Relaxed crystal structures

SnVF6 (R-3), relaxed in r2SCAN+U:
{"group": "R-3", "cell": {"a": 5.333, "c": 14.692}, "sites": [["Sn", "3a", 0, 0, 0], ["V", "3b", 0, 0, 0.5], ["F", "18f", 0.0031, 0.2876, 0.4282]]}

NbVOF5 (I4mm), relaxed in r2SCAN+U:
{"group": "I4mm", "cell": {"a": 5.685, "c": 7.857}, "sites": [["V", "2a", 0, 0, 0], ["O", "2a", 0, 0, 0.2525], ["Nb", "2a", 0, 0, 0.4758], ["F", "2a", 0, 0, 0.7403], ["F", "8c", 0.2566, 0.2566, 0.9989]]}

VSbOF5 (I4mm), relaxed in r2SCAN+U:
{"group": "I4mm", "cell": {"a": 5.62, "c": 11.198}, "sites": [["V", "2a", 0, 0, 0.0394], ["O", "2a", 0, 0, 0.1794], ["Sb", "2a", 0, 0, 0.4615], ["F", "2a", 0, 0, 0.6302], ["F", "8c", 0.2309, 0.2309, -0.0144]]}
